Relaxed structures: P63/mmc Zr(0001) on Fm-3m ScAs(100)

5 cells of Zr(0001) on 3 of ScAs(100), with [1-100] along [001]; the film is strained by +1.4% and −2.4% in the plane and +0.2% along its normal. The learned potential PET-MAD placed the film on the substrate, for up to three pairs of terminations. DFT then relaxed up to 6 Å on each side of the interface, with the rest of the substrate held and the rest of the film rigid, and the same atoms of each slab alone.

The strained slab of P63/mmc Zr(0001) alone (Zr25), relaxed in r2SCAN+rVV10:
25
Lattice="3.868 3.868 0 -7.7361 3.868 0 0 0 24" pbc="T T F"
Zr -4.063 2.085 6.943
Zr -0.97 2.867 6.946
Zr 2.127 3.637 6.945
Zr -6.39 4.413 6.945
Zr -3.284 5.192 6.948
Zr -2.327 1.504 9.37
Zr 0.766 2.279 9.371
Zr -4.647 3.825 9.364
Zr -1.554 4.599 9.377
Zr -3.877 6.92 9.377
Zr -4.054 2.101 12.008
Zr -0.96 2.874 12.008
Zr 2.135 3.648 12.008
Zr -6.375 4.422 12.008
Zr -3.281 5.195 12.008
Zr -2.298 1.539 14.618
Zr 0.797 2.313 14.618
Zr -4.619 3.86 14.618
Zr -1.524 4.634 14.618
Zr -3.845 6.955 14.618
Zr -4.063 2.116 17.048
Zr -0.969 2.89 17.048
Zr 2.126 3.663 17.048
Zr -6.384 4.437 17.048
Zr -3.289 5.21 17.048
